Relaxed structures from a DFT study of Mg on W's site at the coherent twin boundary on (112) in W (Im-3m)

They can include metastable forms and reference structures, such as a clean host or a free molecule. Learned potentials proposed many of the starting structures, and made any amorphous part.

A guest at one site (MgW167), relaxed in r2SCAN with the slip held:
168
Lattice="0 -8.9631 0 8.2331 4.4815 0 0 0 36.4246" pbc="T T T"
W 0.913 -6.722 1.21
W 3.661 -6.722 1.21
W 0.915 -2.241 1.211
W 3.657 -2.241 1.21
W 6.404 -2.241 1.211
W 6.404 2.241 1.211
W 0.004 -4.481 2.506
W 2.748 -4.482 2.503
W 5.492 -4.479 2.502
W 0.004 -0.001 2.506
W 2.748 0 2.503
W 5.492 -0.003 2.502
W 1.838 -6.722 3.797
W 1.835 -2.241 3.803
W 4.579 -2.241 3.801
W 7.323 -2.241 3.796
W 4.578 2.241 3.806
W 7.321 2.241 3.797
W 0.924 -4.476 5.08
W 3.673 -4.486 5.082
W 6.413 -4.483 5.088
W 0.924 -0.006 5.08
W 3.673 0.004 5.082
W 6.413 0.001 5.088
W 0.001 -6.722 6.36
W 2.728 -6.722 6.396
W 2.741 -2.241 6.388
W 5.48 -2.241 6.384
W 5.497 2.241 6.387
W 8.225 2.241 6.385
W 1.845 -4.461 7.648
W 4.58 -4.487 7.649
W 1.845 -0.021 7.648
W 4.58 0.006 7.649
W 7.332 -4.463 7.666
W 7.332 -0.018 7.666
Mg 0.859 -6.722 9.022
W 3.695 -6.722 9.022
W 0.897 -2.241 9.022
W 3.668 -2.241 9.022
W 6.31 -2.241 9.022
W 6.399 2.241 9.022
W 1.845 -4.461 10.397
W 4.58 -4.487 10.396
W 7.332 -4.463 10.379
W 1.845 -0.021 10.397
W 4.58 0.006 10.396
W 7.332 -0.018 10.379
W 2.728 -6.722 11.649
W 0.001 -6.722 11.685
W 2.741 -2.241 11.657
W 5.48 -2.241 11.661
W 5.497 2.241 11.657
W 8.225 2.241 11.659
W 0.924 -4.476 12.965
W 3.673 -4.486 12.963
W 6.413 -4.483 12.957
W 0.924 -0.006 12.965
W 3.673 0.004 12.963
W 6.413 0.001 12.957
W 1.838 -6.722 14.247
W 1.835 -2.241 14.242
W 4.579 -2.241 14.243
W 7.323 -2.241 14.249
W 4.578 2.241 14.239
W 7.321 2.241 14.248
W 0.004 -4.481 15.539
W 2.748 -4.482 15.542
W 5.492 -4.479 15.542
W 0.004 -0.001 15.539
W 2.748 0 15.542
W 5.492 -0.003 15.542
W 0.913 -6.722 16.835
W 3.661 -6.722 16.834
W 0.915 -2.241 16.834
W 3.657 -2.241 16.834
W 6.404 -2.241 16.834
W 6.404 2.241 16.834
W 1.828 -4.482 18.129
W 4.573 -4.481 18.13
W 7.317 -4.482 18.131
W 1.828 0 18.129
W 4.573 0 18.13
W 7.317 0.001 18.131
W 2.742 -6.722 19.424
W 2.741 -2.241 19.424
W 5.485 -2.241 19.423
W 8.23 -2.241 19.424
W 5.485 2.241 19.425
W 8.231 2.241 19.424
W 0.91 -4.481 20.72
W 3.654 -4.482 20.719
W 6.399 -4.482 20.72
W 0.91 0 20.72
W 3.654 0 20.719
W 6.399 0.001 20.72
W 1.822 -6.722 22.015
W 1.822 -2.241 22.015
W 4.567 -2.241 22.015
W 7.311 -2.241 22.015
W 4.567 2.241 22.015
W 7.311 2.241 22.015
W 2.734 -4.482 23.301
W 5.478 -4.482 23.302
W 8.223 -4.481 23.302
W 2.734 0 23.301
W 5.478 0 23.302
W 8.223 0 23.302
W 0.918 -6.722 24.601
W 3.661 -6.722 24.602
W 0.918 -2.241 24.601
W 3.662 -2.241 24.602
W 6.407 -2.241 24.602
W 6.406 2.241 24.601
W 1.827 -4.481 25.865
W 4.572 -4.482 25.864
W 7.316 -4.482 25.865
W 1.827 0 25.865
W 4.572 0 25.864
W 7.316 0 25.865
W 0.021 -6.722 27.235
W 2.766 -6.722 27.235
W 0.021 -2.241 27.235
W 2.766 -2.241 27.235
W 5.51 -2.241 27.235
W 5.509 2.241 27.235
W 1.827 -4.481 28.604
W 4.572 -4.482 28.605
W 7.316 -4.482 28.605
W 1.827 0 28.604
W 4.572 0 28.605
W 7.316 0 28.605
W 0.918 -6.722 29.868
W 3.661 -6.722 29.868
W 0.918 -2.241 29.869
W 3.662 -2.241 29.868
W 6.407 -2.241 29.868
W 6.406 2.241 29.868
W 2.734 -4.482 31.168
W 5.478 -4.482 31.168
W 8.223 -4.481 31.167
W 2.734 0 31.168
W 5.478 0 31.168
W 8.223 0 31.167
W 1.822 -6.722 32.454
W 1.822 -2.241 32.454
W 4.567 -2.241 32.455
W 7.311 -2.241 32.454
W 4.567 2.241 32.455
W 7.311 2.241 32.454
W 0.91 -4.481 33.749
W 6.399 -4.482 33.75
W 0.91 0 33.749
W 6.399 0.001 33.75
W 3.654 -4.482 33.75
W 3.654 0 33.75
W 2.742 -6.722 35.045
W 2.741 -2.241 35.045
W 5.485 -2.241 35.046
W 8.23 -2.241 35.046
W 5.485 2.241 35.044
W 8.231 2.241 35.046
W 1.828 -4.482 36.341
W 4.573 -4.481 36.339
W 7.317 -4.482 36.338
W 1.828 0 36.341
W 4.573 0 36.339
W 7.317 0.001 36.338

A guest at one site (MgW167), relaxed in r2SCAN with the slip held:
168
Lattice="0 -8.9631 0 8.2331 4.4815 0 0 0 36.4246" pbc="T T T"
W 0.914 -6.721 1.212
W 3.659 -6.723 1.211
W 0.914 -2.242 1.212
W 3.659 -2.24 1.211
W 6.405 -2.244 1.21
W 6.405 2.244 1.21
W 0 -4.482 2.502
W 2.748 -4.482 2.509
W 5.491 -4.482 2.507
W 0.006 0 2.508
W 2.749 0 2.5
W 5.486 0 2.513
W 1.838 -6.716 3.797
W 1.838 -2.247 3.797
W 4.588 -2.234 3.796
W 7.323 -2.237 3.798
W 4.588 2.234 3.796
W 7.323 2.237 3.798
W 0.917 -4.482 5.087
W 3.677 -4.482 5.085
W 6.41 -4.482 5.09
W 0.915 0 5.06
W 3.651 0 5.12
W 6.434 0 5.089
W 0.019 -6.753 6.404
W 2.765 -6.69 6.372
W 2.765 -2.273 6.372
W 0.019 -2.21 6.404
W 5.498 -2.239 6.381
W 5.498 2.239 6.381
W 1.846 -4.482 7.639
W 4.662 0 7.649
W 4.607 -4.482 7.665
W 7.29 -4.482 7.659
Mg 1.882 0 7.653
W 7.341 0 7.655
W 0.887 -6.688 9.05
W 3.642 -6.735 9.001
W 0.887 -2.275 9.05
W 3.642 -2.228 9.001
W 6.394 -2.24 9.038
W 6.394 2.24 9.038
W 1.826 -4.482 10.388
W 4.563 -4.482 10.388
W 7.323 -4.482 10.397
W 1.814 0 10.38
W 4.561 0 10.387
W 7.308 0 10.4
W 2.737 -6.721 11.662
W 2.737 -2.242 11.662
W 5.479 -2.241 11.658
W 8.222 -2.236 11.66
W 5.479 2.241 11.658
W 8.222 2.236 11.66
W 0.92 0 12.944
W 3.663 0 12.949
W 0.919 -4.482 12.957
W 3.66 -4.482 12.951
W 6.406 -4.482 12.957
W 6.405 0 12.96
W 1.834 -6.722 14.243
W 1.834 -2.241 14.243
W 4.578 -2.241 14.244
W 7.322 -2.242 14.243
W 4.578 2.241 14.244
W 7.322 2.242 14.243
W 0.002 -4.482 15.54
W 2.746 -4.482 15.537
W 5.489 -4.482 15.538
W 0.002 0 15.541
W 2.744 0 15.537
W 5.49 0 15.538
W 0.916 -6.722 16.834
W 3.66 -6.723 16.833
W 0.916 -2.241 16.834
W 3.66 -2.24 16.833
W 6.405 -2.241 16.835
W 6.405 2.241 16.835
W 1.832 -4.482 18.129
W 4.575 -4.482 18.127
W 7.32 -4.482 18.127
W 1.832 0 18.128
W 4.575 0 18.128
W 7.319 0 18.128
W 0.002 -6.722 19.423
W 2.746 -6.722 19.423
W 0.002 -2.241 19.423
W 2.746 -2.241 19.423
W 5.491 -2.241 19.423
W 5.491 2.241 19.423
W 0.916 -4.482 20.718
W 3.66 -4.482 20.719
W 6.404 -4.482 20.719
W 0.915 0 20.718
W 3.66 0 20.718
W 6.404 0 20.718
W 1.828 -6.722 22.014
W 1.828 -2.241 22.014
W 4.572 -2.241 22.014
W 7.317 -2.241 22.014
W 4.572 2.241 22.014
W 7.317 2.241 22.014
W 2.74 -4.482 23.3
W 5.484 -4.482 23.3
W 8.229 -4.482 23.301
W 2.74 0 23.301
W 5.484 0 23.301
W 8.229 0 23.301
W 0.923 -6.722 24.601
W 3.667 -6.723 24.601
W 0.923 -2.241 24.601
W 3.667 -2.241 24.601
W 6.411 -2.241 24.601
W 6.411 2.241 24.601
W 1.833 -4.482 25.865
W 4.577 -4.482 25.864
W 7.32 -4.482 25.864
W 1.832 0 25.865
W 4.577 0 25.865
W 7.321 0 25.865
W 0.018 -6.723 27.234
W 2.762 -6.722 27.234
W 0.018 -2.24 27.234
W 2.762 -2.241 27.234
W 5.508 -2.24 27.235
W 5.508 2.24 27.235
W 1.818 -4.482 28.606
W 4.564 -4.482 28.604
W 7.309 -4.482 28.604
W 1.819 0 28.606
W 4.564 0 28.605
W 7.308 0 28.606
W 0.911 -6.722 29.868
W 3.655 -6.722 29.868
W 0.911 -2.241 29.868
W 3.655 -2.241 29.868
W 6.399 -2.24 29.868
W 6.399 2.24 29.868
W 2.727 -4.482 31.168
W 5.472 -4.482 31.168
W 8.216 -4.482 31.169
W 2.728 0 31.169
W 5.471 0 31.168
W 8.215 0 31.168
W 1.816 -6.722 32.454
W 1.816 -2.241 32.454
W 4.561 -2.241 32.455
W 7.305 -2.24 32.454
W 4.561 2.241 32.455
W 7.305 2.24 32.454
W 0.905 -4.482 33.752
W 3.648 -4.482 33.751
W 6.393 -4.482 33.752
W 0.905 0 33.751
W 3.648 0 33.752
W 6.393 0 33.75
W 2.738 -6.723 35.047
W 2.738 -2.24 35.047
W 5.482 -2.241 35.045
W 8.226 -2.24 35.044
W 5.482 2.241 35.045
W 8.226 2.24 35.044
W 1.826 -4.482 36.341
W 4.568 -4.482 36.342
W 7.314 -4.482 36.341
W 1.824 0 36.344
W 4.572 0 36.341
W 7.312 0 36.342

A guest at one site (MgW167), relaxed in r2SCAN with the slip held:
168
Lattice="0 -8.9631 0 8.2331 4.4815 0 0 0 36.4246" pbc="T T T"
W 0.922 -6.722 1.201
W 3.657 -6.722 1.213
W 0.918 -2.241 1.212
W 3.662 -2.241 1.212
W 6.409 -2.241 1.215
W 6.405 2.241 1.208
W 0.005 -4.475 2.499
W 2.753 -4.487 2.497
W 5.486 -4.487 2.499
W 0.005 -0.006 2.499
W 2.753 0.005 2.497
W 5.486 0.005 2.499
W 1.817 -6.722 3.819
W 1.836 -2.241 3.798
W 4.569 -2.241 3.801
W 7.309 -2.241 3.759
W 4.59 2.241 3.801
W 7.309 2.241 3.796
W 3.663 -4.485 5.081
W 6.422 -4.457 5.103
W 0.93 -4.446 5.067
W 0.93 -0.036 5.067
W 3.663 0.003 5.081
W 6.422 -0.025 5.103
W 2.775 -6.722 6.376
W 2.736 -2.241 6.398
W 5.434 -2.241 6.387
Mg 8.225 -2.241 6.391
W 5.472 2.241 6.385
W 8.219 2.241 6.383
W 1.801 -4.505 7.633
W 1.801 0.024 7.633
W 4.565 -4.481 7.66
W 7.289 -4.514 7.681
W 4.565 -0.001 7.66
W 7.289 0.033 7.681
W 0.92 -6.722 9.044
W 3.647 -6.722 9.026
W 0.908 -2.241 9.028
W 3.633 -2.241 9.022
W 6.39 -2.241 9.007
W 6.389 2.241 9.02
W 1.849 -4.482 10.391
W 4.591 -4.482 10.395
W 7.339 -4.481 10.403
W 1.849 0.001 10.391
W 4.591 0 10.395
W 7.339 -0.001 10.403
W 0.003 -6.722 11.659
W 2.75 -6.722 11.66
W 0.005 -2.241 11.653
W 2.748 -2.241 11.66
W 5.496 -2.241 11.655
W 5.494 2.241 11.662
W 0.932 -4.482 12.959
W 3.675 -4.48 12.956
W 6.42 -4.481 12.958
W 0.932 0.001 12.959
W 3.675 -0.001 12.956
W 6.42 -0.001 12.958
W 1.839 -6.722 14.244
W 1.839 -2.241 14.244
W 4.583 -2.241 14.244
W 7.329 -2.241 14.244
W 4.583 2.241 14.246
W 7.329 2.241 14.244
W 0.005 -4.481 15.542
W 2.75 -4.481 15.541
W 5.494 -4.481 15.54
W 0.005 0 15.542
W 2.75 -0.001 15.541
W 5.494 0 15.54
W 0.916 -6.722 16.835
W 3.661 -6.722 16.835
W 0.916 -2.241 16.835
W 3.66 -2.241 16.834
W 6.404 -2.241 16.835
W 6.405 2.241 16.835
W 1.828 -4.482 18.13
W 4.573 -4.482 18.13
W 7.316 -4.481 18.129
W 1.828 0 18.13
W 4.573 0 18.13
W 7.316 0 18.129
W 2.74 -6.722 19.424
W 2.74 -2.241 19.424
W 5.484 -2.241 19.424
W 8.229 -2.241 19.425
W 5.484 2.241 19.424
W 8.229 2.241 19.425
W 0.907 -4.481 20.719
W 3.652 -4.482 20.72
W 6.396 -4.482 20.72
W 0.907 0 20.719
W 3.652 0 20.72
W 6.396 0 20.72
W 1.818 -6.722 22.015
W 1.818 -2.241 22.015
W 4.563 -2.241 22.015
W 7.307 -2.241 22.015
W 4.562 2.241 22.015
W 7.307 2.241 22.015
W 2.729 -4.482 23.301
W 5.473 -4.481 23.301
W 8.218 -4.482 23.302
W 2.729 0 23.301
W 5.473 0 23.301
W 8.218 0 23.302
W 0.911 -6.722 24.601
W 3.655 -6.722 24.601
W 0.91 -2.241 24.601
W 3.655 -2.241 24.601
W 6.399 -2.241 24.601
W 6.399 2.241 24.601
W 1.818 -4.481 25.865
W 4.562 -4.482 25.865
W 7.307 -4.481 25.865
W 1.818 0 25.865
W 4.562 0 25.865
W 7.307 0 25.865
W 0.01 -6.722 27.234
W 2.755 -6.722 27.235
W 0.012 -2.241 27.236
W 2.756 -2.241 27.235
W 5.501 -2.241 27.236
W 5.5 2.241 27.236
W 1.829 -4.482 28.604
W 4.574 -4.482 28.604
W 7.318 -4.482 28.604
W 1.829 0 28.604
W 4.574 0 28.604
W 7.318 0 28.604
W 0.922 -6.722 29.868
W 3.665 -6.722 29.868
W 0.922 -2.241 29.868
W 3.665 -2.241 29.868
W 6.41 -2.241 29.868
W 6.409 2.241 29.868
W 2.741 -4.481 31.168
W 5.485 -4.482 31.167
W 8.229 -4.482 31.167
W 2.741 0 31.168
W 5.485 0.001 31.167
W 8.229 0.001 31.167
W 1.828 -6.722 32.454
W 1.828 -2.241 32.454
W 4.574 -2.241 32.455
W 7.318 -2.241 32.453
W 4.574 2.241 32.454
W 7.318 2.241 32.454
W 3.662 -4.481 33.749
W 6.407 -4.483 33.748
W 3.662 0 33.749
W 6.407 0.001 33.748
W 0.919 -4.482 33.75
W 0.919 0.001 33.75
W 0.002 -6.722 35.048
W 2.752 -6.722 35.046
W 0.005 -2.241 35.045
W 2.748 -2.241 35.046
W 5.493 -2.241 35.045
W 5.493 2.241 35.046
W 1.836 -4.482 36.339
W 4.582 -4.478 36.338
W 7.324 -4.482 36.34
W 1.836 0.001 36.339
W 4.582 -0.004 36.338
W 7.324 0 36.34

A guest at one site (MgW167), relaxed in r2SCAN with the slip held:
168
Lattice="0 -8.9631 0 8.2331 4.4815 0 0 0 36.4246" pbc="T T T"
Mg 0.917 -6.722 1.212
W 3.702 -6.722 1.21
W 0.917 -2.241 1.212
W 3.672 -2.241 1.22
W 6.367 -2.241 1.213
W 6.393 2.241 1.202
W 2.733 -4.504 2.494
W 5.495 -4.481 2.512
W 2.733 0.023 2.494
W 5.495 -0.001 2.512
W 8.222 0.037 2.522
W 8.222 4.444 2.522
W 1.847 -6.722 3.838
W 1.849 -2.241 3.806
W 4.568 -2.241 3.802
W 7.344 -2.241 3.78
W 4.587 2.241 3.805
W 7.325 2.241 3.802
W 0.924 -4.476 5.093
W 3.673 -4.476 5.093
W 6.409 -4.477 5.096
W 0.924 -0.005 5.093
W 3.673 -0.005 5.093
W 6.409 -0.005 5.096
W 2.739 -6.722 6.387
W 2.744 -2.241 6.39
W 5.493 -2.241 6.383
W 8.225 -2.241 6.396
W 5.487 2.241 6.384
W 8.231 2.241 6.385
W 1.833 -4.48 7.651
W 4.574 -4.484 7.653
W 7.32 -4.482 7.654
W 1.833 -0.001 7.651
W 4.574 0.003 7.653
W 7.32 0 7.654
W 0.902 -6.722 9.022
W 3.648 -6.722 9.018
W 0.904 -2.241 9.023
W 3.647 -2.241 9.022
W 6.39 -2.241 9.021
W 6.393 2.241 9.022
W 1.837 -4.481 10.394
W 4.583 -4.481 10.394
W 7.326 -4.481 10.394
W 1.837 -0.001 10.394
W 4.583 0 10.394
W 7.326 -0.001 10.394
W 0 -6.722 11.657
W 2.744 -6.722 11.655
W -0.001 -2.241 11.656
W 2.744 -2.241 11.656
W 5.488 -2.241 11.656
W 5.488 2.241 11.655
W 0.927 -4.482 12.956
W 3.671 -4.482 12.956
W 6.415 -4.481 12.957
W 0.927 0 12.956
W 3.671 0 12.956
W 6.415 0 12.957
W 1.837 -6.722 14.243
W 1.837 -2.241 14.243
W 4.581 -2.241 14.243
W 7.325 -2.241 14.243
W 4.581 2.241 14.243
W 7.325 2.241 14.243
W 0.004 -4.482 15.539
W 2.748 -4.481 15.539
W 5.493 -4.481 15.539
W 0.004 0 15.539
W 2.748 0 15.539
W 5.493 0 15.539
W 0.917 -6.722 16.833
W 3.66 -6.722 16.834
W 0.916 -2.241 16.833
W 3.66 -2.241 16.834
W 6.405 -2.241 16.834
W 6.405 2.241 16.833
W 1.83 -4.482 18.128
W 4.574 -4.482 18.128
W 7.319 -4.481 18.128
W 1.83 0 18.128
W 4.574 0 18.128
W 7.319 0 18.128
W 2.743 -6.722 19.423
W 2.743 -2.241 19.423
W 5.487 -2.241 19.423
W 8.231 -2.241 19.423
W 5.487 2.241 19.423
W 8.232 2.241 19.423
W 0.911 -4.481 20.718
W 3.655 -4.481 20.718
W 6.399 -4.482 20.718
W 0.911 0 20.718
W 3.655 0 20.718
W 6.399 0 20.718
W 1.822 -6.722 22.014
W 1.822 -2.241 22.014
W 4.567 -2.241 22.014
W 7.311 -2.241 22.014
W 4.567 2.241 22.014
W 7.311 2.241 22.014
W 2.733 -4.482 23.3
W 5.477 -4.482 23.3
W 8.222 -4.481 23.3
W 2.733 0 23.3
W 5.477 0 23.3
W 8.222 0 23.3
W 0.914 -6.722 24.601
W 3.659 -6.722 24.599
W 0.915 -2.241 24.6
W 3.659 -2.241 24.6
W 6.404 -2.241 24.6
W 6.404 2.241 24.6
W 1.822 -4.482 25.864
W 4.567 -4.482 25.863
W 7.311 -4.482 25.864
W 1.822 0 25.864
W 4.567 0 25.863
W 7.311 0 25.864
W 0.013 -6.722 27.236
W 2.756 -6.722 27.234
W 0.012 -2.241 27.235
W 2.756 -2.241 27.235
W 5.502 -2.241 27.235
W 5.5 2.241 27.233
W 1.824 -4.481 28.605
W 4.569 -4.481 28.602
W 7.314 -4.483 28.603
W 1.824 0 28.605
W 4.569 0 28.602
W 7.314 0.002 28.603
W 0.914 -6.722 29.87
W 3.663 -6.722 29.868
W 0.917 -2.241 29.869
W 3.66 -2.241 29.869
W 6.404 -2.241 29.869
W 6.404 2.241 29.87
W 2.736 -4.483 31.167
W 5.481 -4.478 31.167
W 8.224 -4.482 31.169
W 2.736 0.001 31.167
W 5.481 -0.003 31.167
W 8.224 0 31.169
W 1.827 -6.722 32.448
W 1.824 -2.241 32.458
W 4.566 -2.241 32.459
W 7.314 -2.241 32.459
W 4.562 2.241 32.46
W 7.31 2.241 32.454
W 0.913 -4.476 33.748
W 3.661 -4.487 33.745
W 6.396 -4.487 33.748
W 0.913 -0.006 33.748
W 3.661 0.005 33.745
W 6.396 0.006 33.748
W 2.743 -2.241 35.048
W 5.479 -2.241 35.045
W 8.221 -2.241 35.011
W 5.501 2.241 35.047
W 8.22 2.241 35.043
W 2.723 -6.722 35.072
W 4.573 -4.482 36.335
W 1.844 -4.445 36.324
W 1.844 -0.036 36.324
W 4.573 0.001 36.335
W 7.335 -4.457 36.354
W 7.335 -0.024 36.354

A guest at one site (MgW167), relaxed in r2SCAN with the slip held:
168
Lattice="0 -8.9631 0 8.2331 4.4815 0 0 0 36.4246" pbc="T T T"
W 0.901 -6.685 1.228
W 3.644 -6.746 1.198
W 0.901 -2.278 1.228
W 3.644 -2.217 1.198
W 6.407 -2.241 1.217
W 6.407 2.241 1.217
W 0.004 -4.482 2.506
W 2.76 -4.482 2.509
W 5.48 -4.482 2.506
W 0.023 0 2.481
W 2.757 0 2.542
W 5.5 0 2.507
W 1.835 -6.717 3.806
W 1.835 -2.246 3.806
W 4.584 -2.245 3.806
W 7.32 -2.245 3.808
W 4.584 2.245 3.806
W 7.32 2.245 3.808
W 0.925 -4.482 5.086
W 3.671 -4.482 5.09
W 6.419 -4.482 5.084
W 0.92 0 5.095
W 3.67 0 5.084
W 6.415 0 5.085
W 2.741 -6.722 6.387
W 2.741 -2.241 6.387
W 5.485 -2.238 6.391
W 8.23 -2.241 6.39
W 5.485 2.238 6.391
W 8.23 2.241 6.39
W 1.837 0 7.646
W 1.835 -4.482 7.652
W 4.579 -4.482 7.651
W 7.321 -4.482 7.653
W 4.577 0 7.652
W 7.324 0 7.653
W 0.904 -6.723 9.023
W 3.648 -6.722 9.025
W 0.904 -2.24 9.023
W 3.648 -2.241 9.025
W 6.392 -2.24 9.023
W 6.392 2.24 9.023
W 1.838 -4.482 10.394
W 4.583 -4.482 10.393
W 7.327 -4.482 10.394
W 1.839 0 10.392
W 4.584 0 10.394
W 7.328 0 10.393
W 0.001 -6.722 11.656
W 2.745 -6.723 11.657
W 0.001 -2.241 11.656
W 2.745 -2.24 11.657
W 5.49 -2.241 11.657
W 5.49 2.241 11.657
W 0.928 -4.482 12.958
W 3.672 -4.482 12.957
W 6.416 -4.482 12.957
W 0.927 0 12.957
W 3.672 0 12.957
W 6.416 0 12.957
W 1.838 -6.722 14.243
W 1.838 -2.241 14.243
W 4.582 -2.241 14.243
W 7.326 -2.241 14.243
W 4.582 2.241 14.243
W 7.326 2.241 14.243
W 0.005 -4.482 15.539
W 2.749 -4.482 15.54
W 5.493 -4.482 15.54
W 0.005 0 15.539
W 2.749 0 15.539
W 5.493 0 15.539
W 0.917 -6.722 16.834
W 3.661 -6.722 16.834
W 0.917 -2.241 16.834
W 3.661 -2.241 16.834
W 6.405 -2.241 16.834
W 6.405 2.241 16.834
W 1.83 -4.482 18.128
W 4.574 -4.482 18.128
W 7.318 -4.482 18.129
W 1.83 0 18.128
W 4.574 0 18.128
W 7.318 0 18.129
W 2.743 -6.722 19.423
W 2.743 -2.241 19.423
W 5.487 -2.241 19.423
W 8.231 -2.241 19.423
W 5.487 2.241 19.423
W 8.231 2.241 19.423
W 0.91 -4.482 20.717
W 3.654 -4.482 20.718
W 6.399 -4.482 20.718
W 0.91 0 20.718
W 3.654 0 20.718
W 6.399 0 20.717
W 1.822 -6.722 22.014
W 1.822 -2.241 22.014
W 4.566 -2.241 22.014
W 7.31 -2.241 22.014
W 4.566 2.241 22.014
W 7.31 2.241 22.014
W 2.732 -4.482 23.299
W 5.476 -4.482 23.3
W 8.22 -4.482 23.3
W 2.732 0 23.3
W 5.476 0 23.3
W 8.221 0 23.3
W 0.914 -6.723 24.6
W 3.658 -6.722 24.601
W 0.914 -2.24 24.6
W 3.658 -2.241 24.601
W 6.402 -2.24 24.6
W 6.402 2.24 24.6
W 1.821 -4.482 25.863
W 4.564 -4.482 25.864
W 7.309 -4.482 25.863
W 1.82 0 25.865
W 4.566 0 25.863
W 7.31 0 25.864
W 0.011 -6.722 27.232
W 2.755 -6.723 27.234
W 0.011 -2.241 27.232
W 2.755 -2.24 27.234
W 5.5 -2.241 27.234
W 5.5 2.241 27.234
W 1.824 -4.482 28.605
W 4.568 -4.482 28.604
W 7.315 -4.482 28.605
W 1.822 0 28.611
W 4.572 0 28.604
W 7.313 0 28.606
W 0.918 -6.722 29.87
W 3.663 -6.723 29.867
W 0.918 -2.241 29.87
W 3.663 -2.24 29.867
W 6.408 -2.243 29.866
W 6.408 2.243 29.866
W 2.734 -4.482 31.171
W 5.477 -4.482 31.172
W 8.222 -4.482 31.173
W 2.74 0 31.162
W 5.473 0 31.173
W 8.221 0 31.167
W 4.573 -2.236 32.449
W 4.573 2.236 32.449
W 1.824 -6.717 32.451
W 1.824 -2.246 32.451
W 7.308 -2.236 32.451
W 7.308 2.236 32.451
W 0.899 -4.482 33.748
W 6.392 -4.482 33.75
W 0.902 0 33.715
W 3.655 -4.482 33.751
W 3.636 0 33.776
W 6.412 0 33.751
W 2.758 -6.685 35.029
W 2.758 -2.278 35.029
W 5.486 -2.24 35.04
W 5.486 2.24 35.04
W 0.015 -6.746 35.059
W 0.015 -2.217 35.059
W 1.83 -4.482 36.341
W 4.585 -4.482 36.349
W 7.279 -4.482 36.343
Mg 1.83 0 36.341
W 4.614 0 36.338
W 7.307 0 36.333
